Relaxed point defects in Mg2GeO4 (Fd-3m)

Each is one defect in a periodic cell, named by the atoms that it adds and removes. Nearby atoms may have rearranged, and its site needn't be the most stable one. Unless it was free, the lattice is the bulk crystal's, which may come from another functional.

One interstitial Co atom (CoGe12Mg24O48, charge +3, atomic moments summing to 3.8 μB), loosely relaxed in r2SCAN:
85
Lattice="8.248 -4.124 4.124 8.248 4.124 -4.124 4.124 8.248 4.124" pbc="T T T"
O 6.223 2.103 -2.093
Mg 12.426 2.042 -2.027
O 8.263 4.193 -1.996
Mg 10.31 4.228 -2.001
O 10.262 6.226 -2.002
Ge 7.219 3.109 -1.016
Ge 11.354 7.235 -1.016
O 10.409 3.993 -0.065
Mg 16.382 0.117 0.037
O 4.101 2.05 -0.008
Mg 10.342 1.98 -0.007
O 12.367 2.043 -0.013
O 8.28 2.055 -0.018
Mg 4.114 4.106 -0.004
O 6.178 4.136 0.017
Mg 12.432 4.083 -0.017
O 14.422 4.115 0.011
Mg 14.428 6.132 -0.01
O 12.341 6.169 0.047
O 10.362 8.302 0.019
O 12.519 10.299 -0.001
Mg 8.239 -0.051 0.056
O 1.921 0.147 0.126
O 8.241 6.157 0.273
Ge 5.125 0.984 0.996
Ge 13.391 1.022 1.041
Ge 9.363 4.871 0.971
Ge 13.324 9.074 1.105
O 8.377 8.343 1.924
O 14.445 10.284 1.896
O 4.089 -0.053 2.038
O 10.284 2.066 2.043
Mg 16.471 2.111 2.022
Mg 6.142 4.01 2.026
O 12.336 4.122 2.049
O 14.434 6.181 2.045
O 16.492 8.268 2.032
O 10.323 -2.07 2.082
Mg 12.367 -2.035 2.061
O 8.256 -0.019 2.052
Mg 10.31 -0.012 2.057
O 12.357 0.002 2.078
O 6.169 2 2.052
Mg 8.228 1.986 2.066
O 14.439 2.067 2.064
O 4.141 4.137 2.061
O 8.224 4.065 2.072
Mg 14.424 4.121 2.066
O 16.484 4.12 2.068
O 10.057 6.147 2.089
Mg 12.409 6.119 2.11
O 6.315 6.158 2.103
O 12.314 8.127 2.148
Mg 10.368 8.363 2.062
Ge 8.085 6.661 2.207
Ge 7.208 -1.022 3.091
Ge 11.33 3.064 3.098
Ge 15.467 7.222 3.077
Mg 16.531 4.264 4.029
O 8.199 6.158 3.978
Co 6.289 6.724 4.006
O 8.242 -2.024 4.137
Mg 10.289 -1.988 4.136
O 10.322 0.014 4.118
O 8.227 2.031 4.111
O 12.368 2.043 4.135
Mg 14.359 2.044 4.06
O 6.178 4.098 4.108
O 10.299 4.116 4.127
O 14.474 4.077 4.136
O 12.388 6.132 4.137
O 16.511 6.237 4.124
Mg 18.544 6.227 4.113
O 10.296 8.189 4.092
O 14.409 8.247 4.095
O 18.549 8.246 4.119
Mg 8.273 4.022 4.153
Mg 10.384 6.146 4.198
Ge 9.279 1.026 5.15
Ge 13.438 5.11 5.194
Mg 12.317 2.046 6.142
O 10.302 2.066 6.199
Mg 10.313 4.109 6.187
O 12.389 4.075 6.232
O 10.309 6.165 6.188

One interstitial Co atom (CoGe12Mg24O48, charge +1, atomic moments summing to 2 μB), loosely relaxed in r2SCAN:
85
Lattice="8.248 -4.124 4.124 8.248 4.124 -4.124 4.124 8.248 4.124" pbc="T T T"
Mg 12.38 2.04 -2.014
O 10.312 2.065 -2.038
O 8.252 4.147 -2.02
Mg 10.289 4.138 -1.978
Mg 8.221 6.175 -2.017
O 10.259 6.196 -1.966
Ge 7.251 3.074 -1.02
Ge 11.328 7.204 -0.977
Mg 8.25 0.001 0.012
O 14.423 -0.014 0.014
O 4.069 1.993 -0.032
O 8.261 2.043 0.04
Mg 10.299 2.045 0.012
O 12.344 2.068 0.014
O 6.136 4.047 -0.033
O 10.301 4.11 0.045
Mg 12.361 4.121 0.019
O 14.406 4.135 0.016
O 8.212 6.2 0.032
O 12.384 6.17 0.028
Mg 14.417 6.168 0.015
O 10.325 8.271 0.026
Mg 10.335 10.296 -0.007
O 12.392 10.325 -0.022
O 10.295 -0.041 0.062
Mg 16.441 0.025 0.06
O 1.909 0.261 0.213
Ge 5.136 0.973 1.03
Ge 13.392 1.038 1.025
Ge 9.272 5.171 1.05
Ge 13.415 9.291 1.029
O 5.961 5.952 1.84
O 8.434 8.507 1.944
Mg 12.526 -1.917 2.007
Mg 6.066 3.956 1.985
O 4.063 4.059 2.029
O 10.386 10.318 2.032
O 6.206 -2.085 2.094
O 4.096 -0.027 2.082
O 8.283 -0.035 2.069
Mg 10.303 0.04 2.081
O 12.333 0.022 2.072
O 6.179 1.993 2.071
Mg 8.231 2.039 2.072
O 10.266 2.066 2.051
O 14.426 2.061 2.055
O 12.378 4.128 2.07
Mg 14.427 4.112 2.057
O 16.479 4.107 2.078
O 8.183 4.159 2.115
O 10.315 6.197 2.084
Mg 12.371 6.183 2.057
O 14.421 6.166 2.07
O 12.404 8.237 2.076
O 16.497 8.229 2.106
Mg 10.374 8.267 2.065
Ge 6.983 8.206 2.894
Co 7.271 6.048 2.993
Ge 7.201 -1.019 3.116
Ge 11.331 3.075 3.072
Ge 15.447 7.202 3.111
O 10.303 0.021 4.11
Mg 12.347 -0.002 4.116
O 8.221 2.021 4.118
O 12.337 2.025 4.092
Mg 14.389 1.991 4.054
O 6.203 4.119 4.094
O 14.437 4.067 4.124
Mg 16.523 4.144 4.101
O 12.373 6.192 4.118
O 16.51 6.199 4.121
O 10.323 8.223 4.123
O 8.217 -2.028 4.173
Mg 8.315 3.99 4.233
O 10.343 4.093 4.155
Mg 10.342 6.162 4.153
Mg 10.232 -1.915 4.3
O 8.414 6.017 4.296
Ge 13.32 5.064 5.085
Ge 9.257 1.021 5.177
Mg 12.296 2.004 6.158
O 10.286 2.059 6.197
Mg 10.303 4.12 6.219
O 12.369 4.067 6.217
O 14.494 5.845 6.273

One interstitial Co atom (CoGe12Mg24O48, charge -1, atomic moments summing to 1.8 μB), loosely relaxed in r2SCAN:
85
Lattice="8.248 -4.124 4.124 8.248 4.124 -4.124 4.124 8.248 4.124" pbc="T T T"
O 8.274 4.191 -2.089
O 10.318 6.236 -2.073
Mg 10.373 4.217 -2.044
O 10.66 2.338 -1.856
Ge 7.27 3.035 -1.113
Ge 11.354 7.26 -1.019
O 12.052 10.428 -0.177
O 6.218 4.088 -0.072
O 10.297 0.038 -0.031
O 14.401 0.034 -0.014
O 2.027 0.064 0.011
O 8.287 2.04 0.018
O 4.11 2.073 -0.031
Mg 10.361 2.115 0.018
Mg 4.152 4.102 -0.022
O 14.452 4.144 -0.009
O 10.357 4.18 0.002
Mg 12.385 4.167 -0.005
Mg 6.201 6.164 -0.026
O 8.242 6.204 -0.025
O 12.388 6.21 -0.003
O 10.256 8.257 0.001
O 12.433 2.119 0.074
Ge 5.172 1.061 1
Ge 9.282 5.167 1.003
Ge 13.422 1.043 1.071
Ge 12.699 9.6 1.337
O 8.28 0.006 2.033
Mg 10.324 0.005 2.028
O 6.233 2.06 2.006
Mg 8.26 2.052 2.029
O 10.332 2.057 2.05
O 4.139 4.125 2.027
Mg 6.235 4.098 1.986
O 8.298 4.088 1.999
O 12.401 4.145 2.044
Mg 14.446 4.145 2.044
O 6.154 6.156 1.979
Mg 12.351 6.184 2.042
O 14.419 6.196 2.016
O 16.556 8.252 2.049
O 10.207 10.277 2.027
O 10.296 -2.042 2.053
O 12.363 -0.013 2.059
O 4.192 0.072 2.086
O 14.467 2.088 2.08
Mg 16.515 2.081 2.06
O 16.489 4.115 2.058
O 10.283 6.159 2.082
O 8.146 8.2 2.089
Mg 10.149 8.178 2.098
Mg 4.317 -1.982 2.18
O 12.09 8.1 2.153
Ge 15.434 7.256 3.038
Ge 7.257 -1.003 3.093
Ge 11.387 3.083 3.065
Ge 7.115 7.133 3.158
O 6.446 3.961 3.885
Mg 8.395 4.005 4.045
Mg 18.391 6.224 4.049
Mg 8.218 -4.101 4.103
Mg 10.314 -2.051 4.115
O 8.266 -2.044 4.133
O 10.34 -0.028 4.085
O 8.284 1.991 4.063
O 12.398 2.03 4.097
Mg 6.204 2.078 4.073
O 10.378 4.114 4.122
O 14.426 4.11 4.088
Mg 16.453 4.11 4.127
Mg 10.353 6.169 4.118
O 12.386 6.181 4.108
O 16.411 6.176 4.111
O 10.286 8.219 4.13
Mg 12.348 8.232 4.119
O 8.331 6.127 4.164
Co 6.465 5.453 4.886
Ge 9.289 0.986 5.12
Ge 13.414 5.148 5.138
O 10.276 2.062 6.125
Mg 12.35 2.043 6.153
Mg 10.349 4.112 6.176
O 12.384 4.118 6.167
O 10.395 6.174 6.177
Mg 16.439 6.161 6.179

One interstitial Co atom (CoGe12Mg24O48, charge -3), loosely relaxed in r2SCAN:
85
Lattice="8.248 -4.124 4.124 8.248 4.124 -4.124 4.124 8.248 4.124" pbc="T T T"
Mg 8.244 4.123 -4.113
O 8.34 4.293 -2.101
Mg 8.297 6.218 -2.055
O 10.354 6.217 -2.07
Mg 10.366 4.164 -2.025
O 10.674 2.307 -1.745
Ge 7.422 2.879 -1.244
Ge 11.377 7.26 -1.021
O 12.111 10.409 -0.153
O 6.305 4.007 -0.11
O 10.252 8.265 -0.051
Mg 8.227 0.005 0.029
O 14.441 0.049 -0.017
Mg 2.089 2.032 0.01
O 4.101 2.049 -0.041
Mg 4.234 4.059 -0.026
Mg 12.379 4.146 0.006
O 14.442 4.105 0.008
O 10.367 4.175 0.029
Mg 6.253 6.092 -0.014
O 8.26 6.242 -0.011
O 12.374 6.192 0.001
Mg 10.354 2.071 0.106
O 12.457 2.102 0.093
O 10.246 0.019 0.159
O 8.314 2.02 0.166
Ge 5.171 1.067 1.003
Ge 9.283 5.171 0.996
Ge 13.441 1.019 1.081
Co 14.795 9.019 1.316
Ge 12.775 9.646 1.442
O 16.707 8.377 1.92
O 6.221 2.026 2.047
O 4.182 4.106 2.022
Mg 6.269 4.06 2.013
O 8.322 4.101 2.017
O 16.499 4.098 2.043
O 14.341 6.039 2.019
O 6.193 6.129 2.028
Mg 12.339 6.188 2.047
O 8.145 8.252 2.011
O 10.069 10.264 1.951
O 10.286 -2.067 2.09
Mg 4.318 -1.954 2.148
O 8.277 0.003 2.095
Mg 10.309 0.003 2.107
O 12.359 0.011 2.087
O 4.189 0.073 2.093
Mg 8.257 2.046 2.09
O 10.342 2.048 2.133
O 14.48 2.074 2.095
O 12.391 4.119 2.054
Mg 14.428 4.094 2.059
Mg 4.144 6.148 2.068
O 10.263 6.181 2.078
Mg 10.149 8.236 2.068
O 12.047 8.086 2.194
Ge 15.226 7.428 2.876
Ge 7.262 -1.022 3.118
Ge 11.42 3.064 3.107
Ge 7.184 7.175 3.09
O 6.495 3.882 3.898
Mg 8.421 4.052 4.02
Mg 18.396 6.249 4.049
O 16.342 6.298 3.961
O 8.291 -2.057 4.137
O 10.376 -0.05 4.133
Mg 6.209 2.036 4.123
O 8.311 1.988 4.102
O 12.444 2.009 4.134
O 10.417 4.136 4.115
O 14.423 4.072 4.112
Mg 16.445 4.194 4.072
O 8.285 6.203 4.109
Mg 10.339 6.197 4.105
O 12.376 6.175 4.129
O 6.184 8.228 4.134
O 10.272 8.227 4.13
Ge 9.319 0.989 5.147
Ge 13.422 5.148 5.134
O 10.33 2.066 6.125
Mg 16.398 6.218 6.08
Mg 10.39 4.134 6.166
O 12.41 4.111 6.18
O 10.41 6.199 6.165

One interstitial Co atom (CoGe12Mg24O48, charge -2, atomic moments summing to 1 μB), loosely relaxed in r2SCAN:
85
Lattice="8.248 -4.124 4.124 8.248 4.124 -4.124 4.124 8.248 4.124" pbc="T T T"
O 8.327 4.291 -2.099
Mg 8.294 6.223 -2.059
O 10.352 6.22 -2.069
Mg 10.361 4.171 -2.031
O 10.653 2.274 -1.798
Ge 7.391 2.92 -1.211
Ge 11.381 7.257 -1.022
O 12.106 10.422 -0.172
O 6.293 4.02 -0.103
Mg 8.231 0.006 0.017
O 14.425 0.042 -0.019
Mg 16.486 0.015 0.001
Mg 2.086 2.037 0.008
O 4.102 2.051 -0.029
Mg 4.216 4.07 -0.029
O 14.452 4.116 0.004
O 10.369 4.166 0.019
Mg 12.388 4.151 0.006
Mg 6.248 6.107 -0.014
O 8.262 6.226 -0.011
O 12.393 6.194 0.001
O 10.267 8.259 -0.035
O 10.294 0.022 0.067
O 8.326 2.024 0.149
Mg 10.363 2.097 0.09
O 12.45 2.106 0.075
Ge 5.172 1.062 1.008
Ge 9.285 5.161 0.999
Ge 13.439 1.03 1.079
Co 14.668 9.038 1.289
Ge 12.67 9.704 1.441
O 6.226 2.034 2.044
O 4.178 4.112 2.021
Mg 6.258 4.066 2.006
O 8.311 4.098 2.023
O 16.499 4.111 2.049
O 6.195 6.128 2.036
O 14.395 6.12 2.019
Mg 12.348 6.195 2.043
O 8.155 8.232 2.033
O 16.621 8.299 1.993
O 10.087 10.261 1.974
O 10.294 -2.06 2.079
Mg 4.311 -1.958 2.138
O 8.286 -0.002 2.073
Mg 10.322 0.001 2.077
O 12.36 0.005 2.073
O 4.183 0.063 2.093
Mg 8.268 2.046 2.079
O 10.351 2.052 2.114
O 14.475 2.087 2.089
O 12.404 4.136 2.058
Mg 14.442 4.117 2.06
Mg 4.139 6.155 2.053
O 10.276 6.168 2.075
Mg 10.153 8.218 2.08
O 12.068 8.094 2.181
Ge 15.359 7.327 2.968
Ge 7.262 -1.021 3.105
Ge 11.416 3.076 3.103
Ge 7.192 7.158 3.11
O 6.455 3.916 3.923
Mg 8.404 4.061 4.023
O 16.384 6.234 4.027
O 8.288 -2.052 4.13
O 10.368 -0.043 4.115
Mg 6.216 2.036 4.095
O 8.304 2.001 4.095
O 12.439 2.019 4.126
O 10.398 4.131 4.126
O 14.434 4.084 4.107
Mg 16.464 4.151 4.096
O 8.312 6.184 4.124
Mg 10.354 6.192 4.105
O 12.393 6.18 4.121
Mg 18.406 6.235 4.058
O 6.185 8.223 4.138
O 10.283 8.226 4.138
Ge 9.317 0.989 5.135
Ge 13.426 5.145 5.138
O 10.313 2.066 6.128
Mg 16.413 6.191 6.129
Mg 10.376 4.121 6.173
O 12.403 4.114 6.175
O 10.398 6.182 6.167

One interstitial Co atom (CoGe12Mg24O48, atomic moments summing to 1 μB), loosely relaxed in r2SCAN:
85
Lattice="8.248 -4.124 4.124 8.248 4.124 -4.124 4.124 8.248 4.124" pbc="T T T"
O 8.259 4.116 -2.082
Mg 8.251 6.187 -2.06
O 10.299 6.212 -2.081
Mg 10.361 4.196 -2.046
Mg 12.564 2.16 -1.916
O 10.624 2.315 -1.874
Ge 7.203 3.096 -1.052
Ge 11.328 7.233 -1.039
O 8.272 2.048 -0.063
O 12.051 10.404 -0.105
O 2.022 0.043 0.014
Mg 8.223 -0.005 0.006
O 10.288 0.044 -0.033
O 14.403 0.033 -0.013
Mg 16.459 0.026 -0.006
O 4.115 2.078 -0.027
Mg 10.355 2.116 0.009
Mg 4.127 4.116 -0.008
O 6.175 4.137 -0.031
O 14.451 4.14 -0.006
O 10.361 4.187 -0.005
Mg 12.385 4.176 0.005
O 8.238 6.206 -0.021
O 12.395 6.241 0.008
O 10.277 8.261 0.009
O 12.424 2.122 0.078
Ge 5.168 1.057 1.004
Ge 9.291 5.176 1.002
Ge 12.814 9.275 1.032
Ge 13.42 1.048 1.071
O 8.279 0.012 2.032
Mg 10.324 0.009 2.033
O 6.238 2.063 1.994
Mg 8.262 2.052 2.005
O 10.327 2.063 2.041
Mg 6.235 4.103 1.987
O 8.303 4.087 1.984
O 12.403 4.148 2.046
Mg 14.448 4.147 2.048
O 6.146 6.167 2.014
O 14.413 6.213 2.013
O 16.544 8.264 2.041
O 10.28 10.294 2.041
O 10.296 -2.041 2.058
O 12.369 -0.01 2.066
O 4.182 0.075 2.093
O 14.466 2.082 2.089
O 4.134 4.137 2.062
O 16.493 4.114 2.065
O 10.283 6.176 2.088
Mg 12.347 6.173 2.061
O 8.156 8.23 2.074
Mg 10.136 8.195 2.109
O 12.08 8.151 2.15
Ge 15.434 7.261 3.044
Ge 7.261 -1.004 3.096
Ge 11.385 3.085 3.06
Ge 7.131 7.174 3.131
O 6.49 3.938 3.872
Mg 8.436 3.976 4.023
O 8.263 -2.051 4.14
Mg 10.309 -2.058 4.108
O 10.341 -0.032 4.098
O 8.298 1.981 4.058
O 12.387 2.04 4.107
Mg 6.229 2.05 4.066
Mg 14.433 2.072 4.114
O 10.387 4.125 4.123
O 14.421 4.122 4.096
Mg 16.452 4.12 4.119
Mg 10.346 6.175 4.129
O 12.381 6.195 4.109
O 16.412 6.186 4.119
Mg 18.377 6.24 4.063
O 10.285 8.218 4.128
O 8.299 6.146 4.159
Co 6.562 5.412 4.901
Ge 9.294 0.986 5.131
Ge 13.405 5.158 5.146
O 10.278 2.07 6.146
Mg 12.335 2.061 6.152
Mg 10.342 4.126 6.179
O 12.379 4.118 6.185
O 10.389 6.181 6.179
Mg 16.452 6.185 6.183

One interstitial Co atom (CoGe12Mg24O48, charge +2, atomic moments summing to 2.9 μB), loosely relaxed in r2SCAN:
85
Lattice="8.248 -4.124 4.124 8.248 4.124 -4.124 4.124 8.248 4.124" pbc="T T T"
O 8.295 4.135 -2.086
O 10.324 6.198 -2.08
Mg 12.418 2.062 -2.006
Mg 10.315 4.18 -2.01
Ge 7.245 3.105 -1.04
Ge 11.371 7.221 -1.046
Mg 16.458 0.059 -0.001
O 8.252 2.029 -0.012
O 4.128 2.055 -0.032
Mg 10.307 2.054 0.041
O 12.351 2.063 -0.003
O 6.2 4.138 -0.013
O 10.301 4.104 0.008
Mg 12.366 4.114 0.012
O 14.411 4.107 0.009
Mg 14.429 6.133 0.003
O 8.249 6.213 0.007
O 12.373 6.187 0.027
O 10.367 8.276 -0.008
Mg 8.203 -0.056 0.11
O 12.431 10.232 0.078
Ge 5.131 1.021 1.041
Ge 13.414 1.047 1.024
Ge 9.257 5.138 1.034
Ge 13.214 9.022 1.269
O 8.391 8.44 1.866
Mg 12.423 -1.951 2.007
O 14.463 2.068 2.05
O 4.168 4.144 2.045
Mg 6.186 4.063 2.005
O 16.493 4.12 2.03
O 16.486 8.283 2.023
O 14.372 10.234 2.049
O 10.369 10.313 2.029
O 4.086 -0.025 2.074
O 8.256 -0.001 2.089
Mg 10.313 -0.001 2.059
O 12.37 0.029 2.061
O 6.177 2.045 2.075
Mg 8.241 2.045 2.064
O 10.287 2.05 2.069
Mg 16.509 2.074 2.055
O 8.206 4.108 2.081
O 12.379 4.089 2.058
Mg 14.436 4.119 2.06
Mg 12.326 6.068 2.112
O 10.256 6.177 2.09
O 14.403 6.194 2.054
O 6.253 6.256 2.07
Mg 10.312 8.245 2.06
O 12.234 8.049 2.253
Ge 7.411 7.469 2.85
Ge 7.213 -1.038 3.109
Ge 11.335 3.071 3.095
Ge 15.459 7.229 3.073
Mg 16.546 4.174 4.009
O 8.193 6.258 4.041
O 6.252 8.25 4.049
O 8.275 -2.063 4.127
Mg 10.321 -2.016 4.116
O 10.338 0.011 4.11
Mg 12.384 0.004 4.107
O 8.227 2.057 4.116
O 12.398 2.055 4.122
Mg 14.442 2.065 4.078
Mg 8.29 4.059 4.12
O 10.306 4.119 4.132
O 14.469 4.114 4.137
Co 6.188 6.183 4.122
Mg 10.319 6.166 4.138
O 16.521 6.22 4.085
Mg 18.554 6.2 4.105
O 10.258 8.214 4.127
O 18.567 8.247 4.112
O 14.404 8.252 4.106
O 6.125 4.116 4.194
O 12.352 6.146 4.158
Ge 9.288 1.032 5.134
Ge 13.413 5.137 5.17
Mg 12.331 2.056 6.125
O 10.317 2.069 6.183
Mg 10.312 4.121 6.184
O 12.386 4.083 6.22
O 10.308 6.173 6.184
O 14.47 6.172 6.189

One interstitial Co atom (CoGe12Mg24O48, charge +4, atomic moments summing to 0.9 μB), loosely relaxed in r2SCAN:
85
Lattice="8.248 -4.124 4.124 8.248 4.124 -4.124 4.124 8.248 4.124" pbc="T T T"
O 8.307 4.139 -2.089
O 10.318 6.209 -2.074
Mg 12.458 2.074 -1.985
Mg 10.311 4.217 -1.966
Ge 7.252 3.109 -1.051
Ge 11.375 7.231 -1.051
Mg 16.413 0.077 0.014
O 4.1 2.019 -0.032
O 8.277 2.029 -0.043
O 12.339 2.068 -0.007
O 6.194 4.132 -0.029
O 10.307 4.111 0.024
Mg 12.371 4.12 0.019
O 14.41 4.09 0.004
O 8.224 6.213 0.038
O 12.401 6.223 0.027
O 10.397 8.301 -0.006
Mg 8.202 -0.057 0.123
Mg 10.32 2.072 0.093
O 12.529 10.25 0.056
Ge 5.126 1.011 1.047
Ge 13.401 1.049 1.02
Ge 9.249 5.133 1.046
Ge 13.138 9.026 1.286
O 8.407 8.462 1.842
O 14.379 10.255 1.887
Mg 12.423 -1.94 2.006
O 14.463 2.067 2.028
Mg 6.19 4.024 1.961
O 4.184 4.145 2.043
O 16.486 4.123 2.027
O 14.4 6.226 2.018
O 16.471 8.302 2.002
O 10.397 10.311 2.003
O 4.069 -0.027 2.076
O 8.263 -0.005 2.092
Mg 10.313 -0.003 2.059
O 12.362 0.029 2.058
O 6.183 2.033 2.07
Mg 8.248 2.037 2.06
O 10.286 2.051 2.091
Mg 16.501 2.081 2.059
O 8.194 4.103 2.084
O 12.387 4.089 2.062
Mg 14.436 4.122 2.06
Mg 12.326 6.058 2.113
O 10.228 6.179 2.116
Mg 10.313 8.245 2.06
O 6.246 6.234 2.231
O 12.219 8.028 2.277
Ge 7.486 7.464 2.833
Ge 7.224 -1.043 3.111
Ge 11.349 3.069 3.099
Ge 15.45 7.244 3.061
Mg 14.429 2.046 4.026
Mg 16.547 4.175 3.996
O 8.286 -2.069 4.131
Mg 10.305 -1.97 4.135
O 10.34 0.028 4.115
Mg 12.378 -0.002 4.1
Mg 6.196 1.964 4.108
O 12.41 2.049 4.126
O 8.215 2.064 4.112
Mg 8.336 4.042 4.106
O 10.328 4.123 4.14
Co 6.189 6.183 4.121
O 8.096 6.241 4.063
O 16.486 6.224 4.081
Mg 18.494 6.217 4.088
O 6.247 8.068 4.068
O 10.229 8.189 4.125
O 18.546 8.243 4.103
O 14.4 8.286 4.079
O 14.473 4.08 4.164
O 6.13 4.298 4.175
Mg 10.379 6.149 4.155
O 12.387 6.142 4.162
Ge 9.277 1.038 5.132
Ge 13.423 5.123 5.182
Mg 12.291 2.044 6.104
O 10.299 2.077 6.186
Mg 10.313 4.121 6.183
O 12.402 4.065 6.241
O 14.474 6.14 6.226
O 10.326 6.165 6.181
